Relaxed structures: Pm-3m RuAl(110) on Pnnm In4Te3(010)

9 cells of RuAl(110) on 2 of In4Te3(010), with [001] along [001]; the film is strained by +1.6% and −0.4% in the plane and −0.1% along its normal. The learned potential PET-MAD placed the film on the substrate, for up to three pairs of terminations. DFT then relaxed up to 6 Å on each side of the interface, with the rest of the substrate held and the rest of the film rigid, and the same atoms of each slab alone.

The interface (54 Al, 48 In, 54 Ru and 36 Te atoms), relaxed in r2SCAN+rVV10:
192
Lattice="8.8999 0 0 0 12.8343 0 0 0 50.4" pbc="T T F"
Te 4.448 8.245 6.661
Te 8.898 8.245 6.661
In 4.447 11.348 7.083
In 8.897 11.348 7.083
In 2.222 8.19 8.42
In 6.672 8.19 8.42
Te 2.225 10.954 9.442
Te 6.675 10.954 9.442
In 2.232 6.761 10.814
In 6.682 6.761 10.814
Te 2.233 1.772 11.212
Te 6.683 1.772 11.212
In 4.448 10.904 11.409
In 8.898 10.904 11.409
Te 0.005 8.155 12.18
Te 4.455 8.155 12.18
In 2.22 4.37 12.334
In 6.67 4.37 12.334
In 0.011 0.576 12.68
In 4.461 0.576 12.68
Te 0 4.62 14.207
Te 4.45 4.62 14.207
Te 2.225 10.923 14.518
Te 6.675 10.923 14.518
In 2.225 7.755 14.59
In 6.675 7.755 14.59
In 0 1.874 15.143
In 4.45 1.874 15.143
In 0 10.96 16.307
In 4.45 10.96 16.307
Te 2.225 1.911 16.932
Te 6.675 1.911 16.932
In 2.225 5.079 16.86
In 6.675 5.079 16.86
Te 0 8.214 17.243
Te 4.45 8.214 17.243
In 0 12.512 18.624
In 4.45 12.512 18.624
In 2.225 8.41 19.113
In 6.675 8.41 19.113
Te 0 4.664 19.28
Te 4.45 4.664 19.28
Te 2.225 11.081 20.059
Te 6.675 11.081 20.059
In 0 1.993 20.226
In 4.45 1.993 20.226
In 2.225 6.095 20.715
In 6.675 6.095 20.715
Te 2.225 1.797 22.096
Te 6.675 1.797 22.096
Te 0 8.328 22.407
Te 4.45 8.328 22.407
In 0 11.496 22.479
In 4.45 11.496 22.479
In 2.225 4.543 23.032
In 6.675 4.543 23.032
In 2.225 8.291 24.196
In 6.675 8.291 24.196
In 0 1.338 24.749
In 4.45 1.338 24.749
Te 0 4.506 24.821
Te 4.45 4.506 24.821
Te 2.225 11.037 25.132
Te 6.675 11.037 25.132
In 2.147 6.896 26.669
In 6.755 6.894 26.67
In 4.45 10.659 26.88
In 0 10.926 26.921
Te 4.45 8.15 28.042
Te 2.183 2.001 28.141
Te 6.716 2.001 28.14
Te 0 8.394 28.12
In 4.45 0.18 28.331
In 0.002 0.16 28.774
In 1.946 5.122 28.994
In 6.911 5.124 29.007
Te 4.423 5.326 30.725
In 2.674 2.297 31.029
In 6.238 2.277 31.031
Te 2.652 9.882 30.959
Te 6.243 9.887 30.958
In 4.444 12.376 31.037
Te 8.89 6.175 31.1
In -0.001 11.504 31.139
Ru 4.447 10.297 32.943
Ru 4.45 1.573 33.023
Ru 1.508 5.983 33.223
Ru 7.384 5.983 33.228
Ru 1.465 10.307 33.232
Ru 7.429 10.306 33.231
Ru 1.447 1.742 33.294
Ru 7.452 1.74 33.299
Al 8.898 3.84 33.293
Ru 4.446 5.985 33.274
Al 2.971 8.12 33.34
Al 5.923 8.12 33.339
Al 2.978 3.848 33.404
Al 5.915 3.847 33.401
Al 8.897 8.158 33.377
Al 2.876 12.424 33.452
Al 6.02 12.423 33.451
Al 8.898 12.484 33.59
Al 2.985 1.71 35.339
Al 5.91 1.71 35.341
Al 8.898 5.998 35.318
Al 2.972 10.257 35.326
Al 5.923 10.257 35.326
Al 8.899 1.726 35.433
Ru 4.448 3.847 35.406
Ru 1.476 3.862 35.407
Ru 7.419 3.862 35.407
Al 2.961 6.002 35.403
Al 5.932 6.001 35.404
Ru 1.485 8.138 35.4
Ru 4.447 8.144 35.383
Ru 7.409 8.138 35.4
Al 8.897 10.267 35.406
Ru 4.448 12.381 35.392
Ru 1.499 12.402 35.503
Ru 7.397 12.402 35.503
Ru 1.49 1.716 37.496
Ru 4.447 1.724 37.471
Ru 7.405 1.716 37.496
Al 8.897 3.847 37.5
Al 2.96 3.856 37.502
Al 5.935 3.855 37.502
Ru 1.466 5.988 37.482
Ru 4.447 5.984 37.492
Ru 7.429 5.988 37.483
Al 2.965 8.113 37.499
Al 5.929 8.113 37.499
Al 8.897 8.136 37.496
Ru 4.447 10.245 37.472
Ru 1.496 10.26 37.494
Ru 7.399 10.26 37.494
Al 2.996 12.408 37.529
Al 5.899 12.408 37.529
Al 8.897 12.404 37.549
Al 2.964 1.708 39.591
Al 5.931 1.708 39.591
Al 8.897 1.708 39.591
Ru 1.481 3.848 39.607
Ru 4.447 3.848 39.607
Ru 7.414 3.848 39.607
Al 2.964 5.986 39.591
Al 5.931 5.986 39.591
Al 8.897 5.986 39.591
Ru 1.481 8.126 39.607
Ru 4.447 8.126 39.607
Ru 7.414 8.126 39.607
Al 2.964 10.264 39.591
Al 5.931 10.264 39.591
Al 8.897 10.264 39.591
Ru 1.481 12.404 39.607
Ru 4.447 12.404 39.607
Ru 7.414 12.404 39.607
Ru 1.481 1.706 41.67
Ru 4.448 1.706 41.67
Ru 7.415 1.706 41.67
Al 2.964 3.845 41.702
Al 5.931 3.845 41.702
Al 8.898 3.845 41.702
Ru 1.481 5.984 41.67
Ru 4.448 5.984 41.67
Ru 7.415 5.984 41.67
Al 2.964 8.123 41.702
Al 5.931 8.123 41.702
Al 8.898 8.123 41.702
Ru 1.481 10.262 41.67
Ru 4.448 10.262 41.67
Ru 7.415 10.262 41.67
Al 2.964 12.401 41.702
Al 5.931 12.401 41.702
Al 8.898 12.401 41.702
Al 2.966 1.707 43.74
Al 5.932 1.707 43.74
Al 8.899 1.707 43.74
Al 2.966 5.985 43.74
Al 5.932 5.985 43.74
Al 8.899 5.985 43.74
Al 2.966 10.263 43.74
Al 5.932 10.263 43.74
Al 8.899 10.263 43.74
Ru 1.483 3.846 43.763
Ru 4.449 3.846 43.763
Ru 7.416 3.846 43.763
Ru 1.483 8.124 43.763
Ru 4.449 8.124 43.763
Ru 7.416 8.124 43.763
Ru 1.483 12.402 43.763
Ru 4.449 12.402 43.763
Ru 7.416 12.402 43.763

The strained slab of Pm-3m RuAl(110) alone (54 Al and 54 Ru atoms), relaxed in r2SCAN+rVV10:
108
Lattice="8.8999 0 0 0 12.8343 0 0 0 24" pbc="T T F"
Ru 1.479 1.721 6.773
Ru 4.446 1.721 6.773
Ru 7.413 1.721 6.773
Al 2.963 3.861 6.769
Al 5.929 3.861 6.769
Al 8.896 3.861 6.769
Ru 1.479 5.999 6.773
Ru 4.446 5.999 6.773
Ru 7.413 5.999 6.773
Al 2.963 8.139 6.769
Al 5.929 8.139 6.769
Al 8.896 8.139 6.769
Ru 1.479 10.277 6.773
Ru 4.446 10.277 6.773
Ru 7.413 10.277 6.773
Al 2.963 12.417 6.769
Al 5.929 12.417 6.769
Al 8.896 12.417 6.769
Al 2.963 1.719 8.846
Al 5.929 1.719 8.846
Al 8.896 1.719 8.846
Al 2.963 5.997 8.846
Al 5.929 5.997 8.846
Al 8.896 5.997 8.846
Al 2.963 10.275 8.846
Al 5.929 10.275 8.846
Al 8.896 10.275 8.846
Ru 1.479 3.858 8.862
Ru 4.446 3.858 8.862
Ru 7.412 3.858 8.862
Ru 1.479 8.137 8.862
Ru 4.446 8.137 8.862
Ru 7.412 8.137 8.862
Ru 1.479 12.415 8.862
Ru 4.446 12.415 8.862
Ru 7.412 12.415 8.862
Ru 1.479 1.721 10.94
Ru 4.446 1.721 10.94
Ru 7.412 1.721 10.94
Al 2.962 3.86 10.948
Al 5.929 3.86 10.948
Al 8.896 3.86 10.948
Ru 1.479 5.999 10.94
Ru 4.446 5.999 10.94
Ru 7.412 5.999 10.94
Al 2.962 8.138 10.948
Al 5.929 8.138 10.948
Al 8.896 8.138 10.948
Ru 1.479 10.277 10.94
Ru 4.446 10.277 10.94
Ru 7.412 10.277 10.94
Al 2.962 12.416 10.948
Al 5.929 12.416 10.948
Al 8.896 12.416 10.948
Al 2.962 1.721 13.037
Al 5.929 1.721 13.037
Al 8.895 1.721 13.037
Al 2.962 5.999 13.037
Al 5.929 5.999 13.037
Al 8.895 5.999 13.037
Al 2.962 10.277 13.037
Al 5.929 10.277 13.037
Al 8.895 10.277 13.037
Ru 1.479 3.861 13.054
Ru 4.445 3.861 13.054
Ru 7.412 3.861 13.054
Ru 1.479 8.139 13.054
Ru 4.445 8.139 13.054
Ru 7.412 8.139 13.054
Ru 1.479 12.417 13.054
Ru 4.445 12.417 13.054
Ru 7.412 12.417 13.054
Ru 1.479 1.718 15.117
Ru 4.446 1.718 15.117
Ru 7.413 1.718 15.117
Al 2.963 3.857 15.148
Al 5.929 3.857 15.148
Al 8.896 3.857 15.148
Ru 1.479 5.997 15.117
Ru 4.446 5.997 15.117
Ru 7.413 5.997 15.117
Al 2.963 8.136 15.148
Al 5.929 8.136 15.148
Al 8.896 8.136 15.148
Ru 1.479 10.275 15.117
Ru 4.446 10.275 15.117
Ru 7.413 10.275 15.117
Al 2.963 12.414 15.148
Al 5.929 12.414 15.148
Al 8.896 12.414 15.148
Al 2.964 1.72 17.186
Al 5.93 1.72 17.186
Al 8.897 1.72 17.186
Ru 1.481 3.859 17.21
Ru 4.447 3.859 17.21
Ru 7.414 3.859 17.21
Al 2.964 5.998 17.186
Al 5.93 5.998 17.186
Al 8.897 5.998 17.186
Ru 1.481 8.137 17.21
Ru 4.447 8.137 17.21
Ru 7.414 8.137 17.21
Al 2.964 10.276 17.186
Al 5.93 10.276 17.186
Al 8.897 10.276 17.186
Ru 1.481 12.415 17.21
Ru 4.447 12.415 17.21
Ru 7.414 12.415 17.21
